Relaxed structures from a DFT study of gaseous Mo(PH3); name: (phosphine)molybdenum

They can include metastable forms and fragments. An ion may have rearranged or come apart. Learned potentials proposed many of the starting structures.

The neutral form of Mo(PH3) (3 H, 1 Mo and 1 P atoms, septet), relaxed in ωB97X-D3(BJ):
5
pbc="F F F"
Mo 1.47 -0.531 -2.033
P -0.057 0.02 0.08
H -0.046 -0.814 1.218
H -1.461 0.089 -0.046
H 0.094 1.236 0.78

The cation of Mo(PH3) (3 H, 1 Mo and 1 P atoms, charge +1, sextet), relaxed in ωB97X-D3(BJ):
5
pbc="F F F"
Mo 1.381 -0.481 -1.893
P -0.071 0.025 0.097
H 0.026 -0.849 1.191
H -1.457 0.04 -0.118
H 0.121 1.266 0.722

The anion of Mo(PH3) (3 H, 1 Mo and 1 P atoms, charge -1, sextet), relaxed in ωB97X-D3(BJ):
5
pbc="F F F"
Mo 1.417 -0.525 -1.98
P -0.035 0.011 0.052
H -0.017 -0.793 1.224
H -1.453 0.062 -0.042
H 0.088 1.246 0.747
